Relaxed structures from a DFT study of a vacancy of C in SiC (F-43m)

They can include metastable forms and reference structures, such as a clean host or a free molecule. Learned potentials proposed many of the starting structures, and made any amorphous part.

A periodic cell (C127Si128, charge +2), relaxed in DD-r2SCAN (15.3% exact exchange):
255
Lattice="-8.6887 8.6887 8.6887 8.6887 -8.6887 8.6887 8.6887 8.6887 -8.6887" pbc="T T T"
C 7.602 7.602 -7.603
Si 8.676 6.528 -6.504
C 5.429 7.603 -5.43
Si 4.343 4.346 -4.345
Si 8.688 4.345 -4.34
Si 6.514 6.518 -4.342
Si 4.343 8.685 -4.343
C 3.257 3.259 -3.258
C 7.602 3.258 -3.258
C 11.946 3.258 -3.257
C 5.43 5.43 -3.259
C 9.773 5.431 -3.257
C 3.257 7.602 -3.258
C 7.601 7.603 -3.258
C 5.428 9.776 -3.257
C 3.268 11.955 -3.25
Si 4.344 2.181 -2.173
Si 8.689 2.174 -2.173
Si 13.032 2.171 -2.17
Si 2.171 4.346 -2.172
Si 6.516 4.346 -2.172
Si 10.859 4.344 -2.17
Si 4.343 6.515 -2.172
Si 8.687 6.517 -2.17
Si 6.515 8.685 -2.171
Si 4.343 10.843 -2.171
C 3.257 1.088 -1.086
C 7.599 1.084 -1.084
C 11.946 1.086 -1.086
C 1.085 3.259 -1.085
C 5.43 3.259 -1.086
C 9.772 3.257 -1.085
C 3.257 5.43 -1.086
C 7.601 5.43 -1.086
C 1.085 7.602 -1.086
C 5.43 7.602 -1.086
C 3.257 9.773 -1.086
C 1.093 11.955 -1.075
Si -0.013 0.012 0.012
Si 4.343 0.018 0
Si 8.691 0 0
Si 13.03 0.001 0.001
Si 2.17 2.181 0.002
Si 6.515 2.176 0
Si 10.86 2.171 -0.001
Si -0.002 4.346 0.001
Si 4.343 4.346 0.001
Si 8.687 4.344 -0.001
Si 2.171 6.515 0.001
Si 6.516 6.515 0.001
Si -0.001 8.685 0
Si 4.344 8.68 0.002
Si 2.172 10.843 0
C 7.6 -1.087 1.086
C 11.946 -1.085 1.088
C 1.086 1.086 1.086
C 5.428 1.084 1.086
C 9.773 1.086 1.087
C 14.118 1.086 1.087
C -1.087 3.258 1.087
C 3.257 3.259 1.087
C 7.601 3.258 1.087
C 11.946 3.258 1.086
C 1.084 5.43 1.088
C 5.43 5.431 1.088
C 9.773 5.43 1.086
C -1.087 7.603 1.087
C 3.257 7.602 1.087
C 7.602 7.603 1.087
C 1.086 9.776 1.086
C 5.429 9.775 1.086
C -1.086 11.948 1.086
C 3.246 11.955 1.079
C 1.093 14.108 1.079
Si 4.343 -2.173 2.19
Si 8.691 -2.173 2.172
Si 13.03 -2.172 2.173
Si 2.159 0.012 2.185
Si 6.515 0 2.173
Si 10.858 -0.002 2.171
Si 15.199 0.003 2.176
Si -0.004 2.177 2.176
Si 4.342 2.176 2.172
Si 8.684 2.169 2.168
Si 13.031 2.173 2.169
Si 2.171 4.346 2.173
Si 6.514 4.343 2.171
Si 10.858 4.343 2.164
Si 0 6.518 2.171
Si 4.343 6.515 2.173
Si 8.688 6.516 2.169
Si 2.172 8.685 2.172
Si 6.519 8.684 2.176
Si 4.355 10.849 2.185
Si -0.001 10.861 2.173
Si 2.172 13.034 2.19
C 3.257 -3.258 3.26
C 7.599 -3.256 3.256
C 11.946 -3.258 3.259
C 1.086 -1.087 3.258
C 5.428 -1.087 3.257
C 9.773 -1.086 3.258
C -1.088 1.087 3.26
C 3.259 1.084 3.256
C 7.601 1.085 3.258
C 11.948 1.089 3.261
C -3.26 3.259 3.26
C 1.084 3.258 3.259
C 5.429 3.258 3.258
C 9.774 3.259 3.259
C -1.09 5.428 3.261
C 3.257 5.43 3.259
C 7.604 5.432 3.261
C -3.26 7.602 3.259
C 1.085 7.603 3.258
C 5.43 7.603 3.259
C -1.086 9.776 3.258
C 3.255 9.777 3.256
C -3.259 11.947 3.258
C 1.086 11.948 3.257
C -1.085 14.117 3.256
Si 8.689 -4.346 4.346
Si 6.515 -2.173 4.348
Si 10.86 -2.174 4.344
Si -0.004 0.003 4.35
Si 4.342 0 4.348
Si 8.684 -0.005 4.342
Si -2.173 2.172 4.345
Si 2.169 2.174 4.346
Si 6.511 2.169 4.342
Si 10.848 2.16 4.333
Si 0.002 4.345 4.345
Si 4.341 4.344 4.344
Si 8.675 4.332 4.333
Si -2.161 6.528 4.333
Si 2.173 6.517 4.344
Si 6.512 6.516 4.345
Si -4.334 8.701 4.333
Si 0.004 8.692 4.342
Si 4.345 8.687 4.346
Si -2.17 10.866 4.342
Si 2.172 10.861 4.348
Si 4.344 -4.346 4.353
Si 2.17 -2.171 4.353
C 7.602 -5.431 5.431
C 5.43 -3.258 5.431
C 9.772 -3.258 5.43
C 3.257 -1.086 5.431
C 7.601 -1.086 5.43
C 1.084 1.086 5.431
C 5.429 1.086 5.43
C 9.774 1.086 5.431
C -1.089 3.259 5.432
C 3.257 3.257 5.43
C 7.602 3.259 5.431
C -3.267 5.419 5.439
C 1.085 5.43 5.43
C 5.429 5.43 5.431
C 9.782 5.441 5.439
C -1.087 7.602 5.431
C 3.257 7.604 5.43
C 7.603 7.602 5.432
C -3.26 9.774 5.432
C 1.085 9.775 5.43
C 5.43 9.774 5.431
Si 10.784 4.269 6.441
Si -4.27 6.592 6.441
Si 8.688 -6.513 6.518
Si 6.516 -4.344 6.519
Si 4.343 -2.172 6.519
Si 8.687 -2.174 6.517
Si 2.171 0.001 6.519
Si 6.514 -0.002 6.515
Si 10.858 -0.009 6.516
Si 0.002 2.173 6.518
Si 4.341 2.171 6.517
Si 8.675 2.16 6.505
Si -2.155 4.345 6.517
Si 2.173 4.344 6.517
Si 6.507 4.343 6.516
Si 0.007 6.518 6.516
Si 4.341 6.517 6.517
Si 8.67 6.516 6.517
Si -6.517 8.706 6.517
Si -2.161 8.701 6.505
Si 2.173 8.689 6.517
Si 6.512 8.688 6.518
C 5.43 -5.432 7.603
C 3.257 -3.258 7.603
C 7.601 -3.258 7.603
C 1.084 -1.085 7.603
C 5.43 -1.085 7.603
C -1.09 1.089 7.601
C 3.257 1.086 7.603
C 7.604 1.089 7.605
C -3.267 3.266 7.592
C 1.086 3.258 7.603
C 5.429 3.258 7.603
C -1.086 5.43 7.603
C 3.257 5.43 7.603
C 7.6 5.43 7.603
C -3.267 7.595 7.614
C 1.085 7.603 7.603
C 5.429 7.603 7.603
Si 6.514 -6.515 8.691
Si 4.343 -4.345 8.687
Si 2.171 -2.172 8.687
Si 6.516 -2.172 8.687
Si 0 -0.002 8.691
Si 4.343 0.001 8.687
Si -2.161 2.16 8.701
Si 2.173 2.171 8.689
Si 6.512 2.173 8.688
Si 0.007 4.343 8.69
Si 4.341 4.344 8.689
Si 8.67 4.345 8.689
Si -2.155 6.516 8.689
Si 2.173 6.517 8.689
Si 6.507 6.518 8.69
Si -4.27 4.269 8.765
Si -6.593 6.592 8.764
C 5.43 -3.258 9.775
C 3.257 -1.086 9.775
C 1.085 1.086 9.776
C 5.43 1.086 9.775
C -1.087 3.259 9.775
C 3.257 3.257 9.776
C -3.267 5.441 9.767
C 1.085 5.43 9.776
C 5.429 5.43 9.776
C -5.421 7.595 9.767
Si 6.515 -4.344 10.858
Si 4.344 -2.171 10.853
Si 2.172 0 10.858
Si 6.519 0.003 10.857
Si 0.004 2.169 10.864
Si 4.345 2.174 10.86
Si -2.161 4.332 10.873
Si 2.173 4.344 10.862
Si 6.512 4.345 10.861
C 3.257 -3.258 11.946
C 1.086 -1.087 11.949
C -1.086 1.085 11.948
C 3.255 1.084 11.95
C -3.26 3.259 11.947
C 1.085 3.258 11.948
Si 4.343 -4.344 13.016
Si 2.172 -2.173 13.016
Si -0.001 0 13.033
Si -2.17 2.169 13.038
Si 2.172 2.176 13.034
C 3.246 -1.094 14.128
C 1.086 1.084 14.121
C 1.093 -1.094 16.281
C -1.085 1.083 16.29

A periodic cell (C127Si128, charge +1, net moment 1 μB), relaxed in DD-r2SCAN (15.3% exact exchange):
255
Lattice="-8.6887 8.6887 8.6887 8.6887 -8.6887 8.6887 8.6887 8.6887 -8.6887" pbc="T T T"
C 7.602 7.61 -7.602
Si 8.686 6.518 -6.515
Si 6.524 8.694 -6.516
C 7.602 5.433 -5.429
C 11.94 5.435 -5.435
C 5.434 7.613 -5.432
C 7.587 9.769 -5.401
C 5.425 11.931 -5.401
Si 8.688 4.344 -4.343
Si 6.517 6.519 -4.343
Si 4.345 8.69 -4.341
Si 8.693 8.68 -4.323
Si 6.508 10.853 -4.308
Si 4.336 13.037 -4.323
C 7.602 3.258 -3.258
C 5.429 5.432 -3.259
C 9.776 5.431 -3.257
C 3.258 7.602 -3.259
C 7.601 7.6 -3.248
C 5.424 9.769 -3.24
C 3.255 11.945 -3.248
Si 4.342 2.174 -2.173
Si 8.688 2.172 -2.173
Si 6.516 4.344 -2.173
Si 10.863 4.343 -2.173
Si 4.343 6.515 -2.173
Si 8.69 6.512 -2.166
Si 6.514 8.683 -2.159
Si 4.338 10.859 -2.159
Si 2.167 13.035 -2.166
C 3.248 1.09 -1.084
C 7.602 1.089 -1.084
C 11.953 1.093 -1.089
C 5.427 3.258 -1.087
C 9.777 3.258 -1.087
C 3.251 5.423 -1.089
C 7.602 5.427 -1.084
C 5.425 7.596 -1.081
C 3.251 9.77 -1.081
C 7.602 9.771 -1.079
C 1.082 11.946 -1.084
C 5.426 11.947 -1.079
Si 4.338 0.007 0.002
Si 8.689 0.005 0.003
Si 13.051 0.019 -0.011
Si 17.369 0.005 0
Si 2.166 2.18 -0.001
Si 6.515 2.174 0
Si 10.862 2.174 -0.001
Si 4.342 4.342 -0.001
Si 8.689 4.342 0
Si 13.038 4.336 0
Si 2.153 6.498 -0.011
Si 6.515 6.511 0.003
Si 10.866 6.509 0.002
Si 4.334 8.679 0.001
Si 8.691 8.683 0.004
Si 2.166 10.859 0.003
Si 6.513 10.858 0.005
Si 4.338 13.036 0.004
Si 2.165 15.211 0.002
C 3.238 -1.067 1.088
C 7.602 -1.081 1.086
C 11.966 -1.067 1.085
C 1.033 1.139 1.093
C 5.426 1.091 1.086
C 9.778 1.091 1.087
C 14.172 1.139 1.08
C 3.25 3.258 1.086
C 7.602 3.258 1.086
C 11.954 3.258 1.086
C 1.032 5.377 1.08
C 5.426 5.426 1.087
C 9.778 5.426 1.086
C -1.087 7.595 1.086
C 3.238 7.583 1.085
C 7.602 7.597 1.086
C 1.081 9.771 1.087
C 5.422 9.767 1.086
C -1.087 11.947 1.086
C 3.252 11.947 1.086
C 1.081 14.123 1.086
Si 4.334 -2.162 2.171
Si 8.691 -2.167 2.168
Si 13.04 -2.166 2.171
Si 2.153 0.018 2.184
Si 6.515 0.005 2.17
Si 10.866 0.007 2.171
Si 4.342 2.174 2.174
Si 8.689 2.174 2.172
Si 13.038 2.18 2.173
Si 2.166 4.336 2.173
Si 6.515 4.342 2.172
Si 10.862 4.342 2.174
Si -0.008 6.511 2.173
Si 4.338 6.509 2.171
Si 8.689 6.511 2.17
Si -2.171 8.687 2.174
Si 2.165 8.683 2.171
Si 6.513 8.683 2.168
Si -0.003 10.86 2.172
Si 4.338 10.858 2.168
Si -2.17 13.034 2.172
Si 2.166 13.034 2.17
Si -0.016 2.188 2.278
Si -2.157 4.329 2.278
C 11.952 -3.254 3.254
C 1.079 -1.079 3.262
C 5.425 -1.079 3.253
C 9.779 -1.081 3.254
C 3.251 1.093 3.262
C 7.602 1.089 3.257
C 11.956 1.09 3.256
C 1.091 3.274 3.288
C 5.427 3.258 3.26
C 9.777 3.258 3.26
C -1.071 5.436 3.288
C 3.248 5.426 3.256
C 7.602 5.427 3.257
C -3.252 7.595 3.262
C 1.081 7.592 3.256
C 5.425 7.597 3.254
C 9.779 7.596 3.253
C -1.087 9.772 3.26
C 3.253 9.77 3.254
C 7.602 9.771 3.251
C -3.256 11.947 3.257
C 1.082 11.947 3.257
C 5.426 11.947 3.251
Si 2.171 -2.171 4.345
Si 6.514 -2.167 4.332
Si 10.864 -2.168 4.337
Si 4.343 0.001 4.345
Si 8.69 0.004 4.338
Si 6.516 2.172 4.345
Si 10.863 2.174 4.346
Si 4.342 4.343 4.346
Si 8.688 4.344 4.345
Si 2.17 6.515 4.348
Si 6.514 6.512 4.338
Si -4.344 8.687 4.345
Si -0.002 8.686 4.346
Si 4.34 8.685 4.337
Si 8.69 8.683 4.332
Si -2.173 10.861 4.345
Si 2.167 10.859 4.338
Si 6.514 10.859 4.33
Si 4.338 13.035 4.332
Si 2.18 2.167 4.365
Si 0.007 4.352 4.381
Si -2.177 6.525 4.365
C 5.424 -3.253 5.413
C 9.775 -3.257 5.42
C 3.258 -1.086 5.431
C 7.601 -1.084 5.421
C 1.087 1.085 5.441
C 5.429 1.085 5.432
C 9.776 1.085 5.429
C -1.087 3.258 5.445
C 3.26 3.26 5.44
C 7.602 3.258 5.431
C -3.26 5.431 5.441
C 1.091 5.436 5.448
C 5.428 5.431 5.429
C 9.775 5.432 5.432
C -5.431 7.602 5.431
C -1.085 7.605 5.44
C 3.258 7.603 5.43
C 7.604 7.6 5.421
C -3.26 9.774 5.432
C 1.086 9.773 5.429
C 5.429 9.774 5.42
C 3.255 11.948 5.421
Si 6.508 -4.337 6.481
Si 10.869 -4.34 6.496
Si 4.345 -2.174 6.513
Si 8.693 -2.164 6.496
Si 2.176 -0.004 6.525
Si 6.517 -0.002 6.516
Si 10.859 -0.001 6.516
Si 0.001 2.17 6.531
Si 4.348 2.17 6.523
Si 8.688 2.172 6.516
Si -2.174 4.346 6.531
Si 2.177 4.346 6.529
Si 6.516 4.344 6.516
Si -4.349 6.52 6.525
Si 0.002 6.522 6.529
Si 4.345 6.518 6.516
Si 8.687 6.519 6.516
Si -2.175 8.693 6.523
Si 2.173 8.69 6.516
Si 6.511 8.68 6.496
Si 4.336 10.856 6.496
C 5.425 -5.415 7.573
C 9.78 -5.446 7.573
C 3.268 -3.263 7.605
C 7.586 -3.253 7.573
C 1.09 -1.091 7.608
C 5.434 -1.096 7.605
C 9.767 -1.093 7.6
C 3.263 1.081 7.608
C 7.602 1.083 7.602
C 1.089 3.258 7.61
C 5.433 3.258 7.605
C -5.436 5.435 7.608
C -1.087 5.434 7.61
C 3.265 5.435 7.608
C 7.602 5.433 7.602
C -3.263 7.608 7.608
C 1.09 7.609 7.608
C 5.437 7.609 7.6
Si 6.532 -6.501 8.584
Si 8.673 -4.36 8.584
Si 6.524 -2.178 8.688
Si 4.351 -0.006 8.691
Si 8.686 -0.002 8.688
Si 2.177 2.169 8.693
Si 6.518 2.171 8.689
Si 0.003 4.347 8.693
Si 4.349 4.345 8.691
Si 8.686 4.345 8.689
Si -2.175 6.522 8.693
Si 2.182 6.526 8.69
Si 6.518 6.518 8.688
C 5.483 -3.312 9.781
C 3.277 -1.106 9.776
C 1.093 1.078 9.775
C 5.435 1.082 9.775
C -1.087 3.258 9.775
C 3.263 3.258 9.775
C -3.266 5.438 9.775
C 1.093 5.438 9.775
C 5.435 5.434 9.775
Si 4.362 -2.191 10.872
Si 2.182 -0.01 10.86
Si 0.003 2.169 10.857
Si 4.349 2.171 10.859
Si -2.176 4.347 10.857
Si 2.177 4.347 10.857
C 3.265 1.081 11.942
C 1.089 3.258 11.94
C -1.087 5.434 11.94
C 3.265 -3.265 11.95
Si 2.173 -2.173 13.034
Si 2.177 2.17 13.021
Si 0.001 4.346 13.019
Si 4.348 4.346 13.027
C 1.091 1.08 14.102
C -1.087 3.258 14.105
C 3.26 3.257 14.11
Si 2.17 0.001 15.202
Si 0.007 2.164 15.169
C 1.081 -1.076 16.294
C -1.071 1.081 16.262

A periodic cell (C127Si128), relaxed in DD-r2SCAN (15.3% exact exchange):
255
Lattice="-8.6887 8.6887 8.6887 8.6887 -8.6887 8.6887 8.6887 8.6887 -8.6887" pbc="T T T"
C 7.602 7.621 -7.602
Si 8.682 6.529 -6.515
Si 6.534 8.72 -6.513
C 7.602 5.437 -5.428
C 11.931 5.44 -5.441
C 5.438 7.622 -5.433
C 7.582 9.76 -5.362
C 5.415 11.927 -5.362
Si 8.687 4.346 -4.343
Si 6.518 6.525 -4.341
Si 4.347 8.692 -4.337
Si 8.686 8.684 -4.313
Si 6.499 10.844 -4.285
Si 4.339 13.031 -4.313
C 7.602 3.258 -3.258
C 5.428 5.433 -3.26
C 9.776 5.432 -3.256
C 7.6 7.595 -3.235
C 5.416 9.761 -3.218
C 3.25 11.945 -3.235
Si 4.335 2.174 -2.175
Si 8.69 2.172 -2.172
Si 6.513 4.344 -2.172
Si 10.868 4.342 -2.175
Si 4.336 6.511 -2.17
Si 8.691 6.509 -2.16
Si 2.164 13.035 -2.161
Si 6.511 8.676 -2.149
Si 4.331 10.856 -2.149
C 3.238 1.095 -1.083
C 7.602 1.094 -1.081
C 11.961 1.099 -1.092
C 5.422 3.258 -1.088
C 9.781 3.257 -1.088
C 3.243 5.417 -1.092
C 7.601 5.422 -1.081
C 5.42 7.588 -1.074
C 9.783 7.592 -1.075
C 3.243 9.765 -1.074
C 7.602 9.767 -1.071
C 5.422 11.947 -1.071
C 3.247 14.128 -1.076
Si 4.327 0.015 0.003
Si 8.692 0.012 0.005
Si 13.084 0.052 -0.009
Si 2.139 2.19 -0.003
Si 6.512 2.177 0.001
Si 10.872 2.178 0
Si 4.331 4.338 0
Si 8.692 4.339 0.001
Si 2.119 6.464 -0.009
Si 6.511 6.504 0.005
Si 4.321 8.666 0.005
Si 8.693 8.677 0.007
Si 2.159 10.856 0.005
Si 6.509 10.854 0.008
Si 4.332 13.038 0.007
C 7.602 -1.075 1.087
C 3.22 -1.049 1.091
C 11.984 -1.049 1.083
C 5.42 1.096 1.086
C 9.783 1.096 1.087
C 0.984 1.188 1.107
C 14.22 1.187 1.066
C 3.239 3.258 1.087
C 7.602 3.258 1.087
C 11.965 3.258 1.087
C 0.984 5.329 1.066
C 5.42 5.42 1.087
C 9.783 5.42 1.086
C -1.087 7.584 1.087
C 3.22 7.565 1.083
C 7.602 7.591 1.087
C 1.075 9.765 1.087
C 5.415 9.76 1.085
C -1.087 11.947 1.087
C 3.246 11.947 1.087
C 1.075 14.128 1.086
Si 4.321 -2.15 2.168
Si 8.693 -2.161 2.166
Si 13.047 -2.156 2.17
Si 6.511 0.012 2.168
Si 10.876 0.015 2.17
Si 2.119 0.052 2.182
Si 4.331 2.178 2.174
Si 8.692 2.177 2.172
Si 13.064 2.19 2.176
Si 2.139 4.326 2.176
Si 6.512 4.339 2.172
Si 10.872 4.338 2.174
Si -0.019 6.484 2.176
Si 4.327 6.501 2.17
Si 8.692 6.504 2.168
Si -2.167 8.676 2.174
Si 2.156 8.672 2.17
Si 6.51 8.677 2.166
Si -0.006 10.857 2.172
Si 4.332 10.855 2.166
Si -2.168 13.037 2.172
Si 2.159 13.037 2.168
Si -0.123 2.294 2.322
Si -2.051 4.222 2.322
C 11.957 -3.249 3.249
C 5.42 -1.072 3.247
C 9.783 -1.076 3.249
C 5.42 7.592 3.249
C 9.784 7.588 3.247
C 3.247 9.765 3.249
C 7.602 9.767 3.244
C 5.422 11.947 3.244
C 1.072 -1.072 3.265
C 3.243 1.099 3.266
C 7.601 1.094 3.254
C 11.965 1.095 3.256
C 1.099 3.277 3.327
C 5.422 3.257 3.261
C 9.781 3.258 3.261
C -1.067 5.444 3.327
C 3.238 5.421 3.256
C 7.602 5.422 3.254
C -3.246 7.588 3.265
C 1.076 7.583 3.256
C -1.088 9.767 3.261
C -3.251 11.946 3.254
C 1.077 11.947 3.254
Si 2.166 -2.165 4.343
Si 6.511 -2.16 4.322
Si 10.865 -2.167 4.332
Si 4.336 0.005 4.343
Si 8.69 0.007 4.334
Si 6.513 2.172 4.345
Si 10.868 2.174 4.348
Si 4.335 4.342 4.348
Si 8.69 4.344 4.345
Si 6.513 6.509 4.334
Si -4.34 8.681 4.343
Si -0.003 8.68 4.348
Si 4.338 8.683 4.332
Si 8.693 8.676 4.322
Si -2.173 10.858 4.345
Si 2.164 10.858 4.334
Si 6.513 10.858 4.322
Si 4.331 13.038 4.322
Si 2.176 2.174 4.376
Si 0.016 4.361 4.404
Si -2.171 6.52 4.376
Si 2.168 6.513 4.352
C 9.777 -3.256 5.407
C 5.416 -3.245 5.391
C 3.256 -1.085 5.432
C 7.6 -1.079 5.409
C 11.945 -1.088 5.43
C 5.428 1.083 5.433
C 9.776 1.084 5.429
C 7.602 3.258 5.431
C 5.427 5.432 5.429
C 9.775 5.433 5.433
C -5.43 7.601 5.431
C 3.259 7.604 5.43
C 7.603 7.595 5.409
C -3.262 9.773 5.433
C 1.087 9.772 5.429
C 5.427 9.772 5.407
C 3.25 11.948 5.408
C 1.088 1.083 5.454
C -1.087 3.258 5.462
C 3.265 3.259 5.453
C -3.262 5.433 5.454
C 1.098 5.443 5.471
C -1.086 7.61 5.453
Si 6.499 -4.328 6.458
Si 10.864 -4.346 6.486
Si 4.347 -2.176 6.51
Si 8.686 -2.168 6.486
Si 2.177 -0.006 6.529
Si 6.518 -0.009 6.514
Si 10.855 -0.008 6.519
Si 0.002 2.169 6.54
Si 4.351 2.169 6.528
Si 8.687 2.17 6.516
Si -2.176 4.347 6.54
Si 2.183 4.349 6.54
Si 6.516 4.346 6.516
Si -4.351 6.522 6.529
Si 0.004 6.528 6.54
Si 4.349 6.524 6.519
Si 8.685 6.525 6.514
Si -2.176 8.696 6.528
Si 2.179 8.694 6.519
Si 6.517 8.684 6.486
Si 4.339 10.862 6.486
C 9.788 -5.45 7.535
C 5.415 -5.411 7.535
C 7.582 -3.245 7.535
C 3.277 -3.267 7.606
C 5.438 -1.106 7.606
C 9.761 -1.101 7.596
C 3.268 1.076 7.613
C 7.602 1.079 7.601
C 1.093 3.258 7.618
C 5.437 3.258 7.608
C 9.766 3.258 7.608
C -1.087 5.438 7.618
C 3.272 5.44 7.615
C 7.601 5.437 7.601
C -3.269 7.613 7.613
C 1.095 7.617 7.615
C 5.443 7.617 7.596
Si 6.637 -6.395 8.539
Si 8.566 -4.466 8.539
Si 8.67 -8.657 8.686
Si 4.375 -4.363 8.686
Si 2.188 -2.188 8.692
Si 6.534 -2.205 8.686
Si 4.359 -0.017 8.692
Si 8.682 -0.013 8.688
Si 2.182 2.166 8.696
Si 6.521 2.168 8.69
Si 4.355 4.349 8.694
Si 8.682 4.348 8.69
Si 0.006 4.35 8.696
Si -6.533 6.533 8.692
Si -2.179 6.527 8.696
Si 2.194 6.539 8.694
Si 6.521 6.529 8.688
C 5.531 -3.36 9.796
C 3.295 -1.124 9.779
C 1.1 1.071 9.776
C 5.44 1.077 9.775
C -1.087 3.258 9.775
C 3.269 3.258 9.775
C -3.274 5.445 9.776
C 1.1 5.445 9.774
C 5.44 5.439 9.776
Si 4.395 -2.224 10.871
Si 2.194 -0.023 10.857
Si 0.006 2.165 10.854
Si 4.355 2.167 10.856
Si 2.182 4.35 10.855
Si -2.179 4.35 10.854
C 3.272 1.076 11.936
C 1.093 3.258 11.932
C -1.087 5.438 11.932
C 3.272 -3.272 11.954
Si 2.179 -2.178 13.032
Si 2.183 2.167 13.01
Si 0.002 4.347 13.011
Si 4.351 4.347 13.022
C 1.098 1.073 14.08
C -1.087 3.258 14.089
C 3.265 3.257 14.097
Si 0.016 2.155 15.146
Si 2.168 0.003 15.198
C -1.067 1.072 16.223
C 1.076 -1.067 16.295
